Relaxed point defects in GaN (P63mc)

Each is one defect in a periodic cell, named by the atoms that it adds and removes. Nearby atoms may have rearranged, and its site needn't be the most stable one. Unless it was free, the lattice is the bulk crystal's, which may come from another functional.

One interstitial Ca atom (CaGa36N36, charge +2), loosely relaxed in r2SCAN:
73
Lattice="9.5494 0 0 4.7747 8.27 0 0 0 10.3669" pbc="T T T"
N 9.552 1.825 1.944
N 3.294 1.899 1.856
N 6.256 1.901 1.856
N 4.778 4.461 1.857
N 7.953 4.588 1.946
N 11.148 4.588 1.945
N 6.359 7.355 1.945
N 9.551 7.354 1.945
N 12.742 7.353 1.946
Ga 1.797 1.036 2.391
Ga 7.754 1.036 2.393
Ga 4.776 6.192 2.393
Ga 4.776 0.905 2.588
Ga 3.174 3.678 2.59
Ga 6.378 3.678 2.591
Ga 9.551 3.686 2.581
Ga 7.97 6.423 2.581
Ga 11.131 6.423 2.582
Ca 0.002 -0.001 3.533
N 1.651 0.949 4.538
N 4.78 0.917 4.528
N 7.909 0.95 4.54
N 3.187 3.676 4.529
N 6.373 3.676 4.529
N 9.555 3.704 4.528
N 4.78 6.365 4.543
N 7.988 6.418 4.529
N 11.123 6.419 4.53
Ga 3.223 1.857 5.201
Ga 6.339 1.856 5.2
Ga 4.78 4.555 5.202
Ga 7.963 4.594 5.184
Ga 11.146 4.595 5.184
Ga 9.555 7.352 5.184
Ga 9.555 1.963 5.281
Ga 6.481 7.288 5.283
Ga 12.631 7.29 5.281
N 3.185 1.835 7.134
N 6.367 1.835 7.133
N 4.776 4.59 7.135
N 7.964 4.593 7.125
N 11.137 4.594 7.124
N 9.551 7.343 7.124
N 9.551 1.843 7.177
N 6.375 7.343 7.178
N 12.727 7.344 7.177
Ga 4.776 0.906 7.749
Ga 3.174 3.678 7.75
Ga 6.376 3.677 7.75
Ga 1.603 0.922 7.786
Ga 7.949 0.922 7.786
Ga 9.55 3.696 7.794
Ga 4.776 6.417 7.786
Ga 7.98 6.417 7.793
Ga 11.123 6.418 7.794
N 1.603 0.924 9.738
N 4.781 0.903 9.685
N 7.958 0.924 9.738
N 3.174 3.686 9.685
N 6.386 3.685 9.686
N 9.554 3.685 9.735
N 4.781 6.427 9.738
N 7.97 6.429 9.734
N 11.14 6.43 9.735
Ga 9.555 1.849 10.331
Ga 3.22 1.857 10.271
Ga 6.34 1.857 10.271
Ga 4.78 4.559 10.272
Ga 6.381 7.347 10.332
Ga 12.729 7.348 10.333
Ga 7.961 4.595 10.359
Ga 11.148 4.595 10.358
Ga 9.555 7.354 10.358
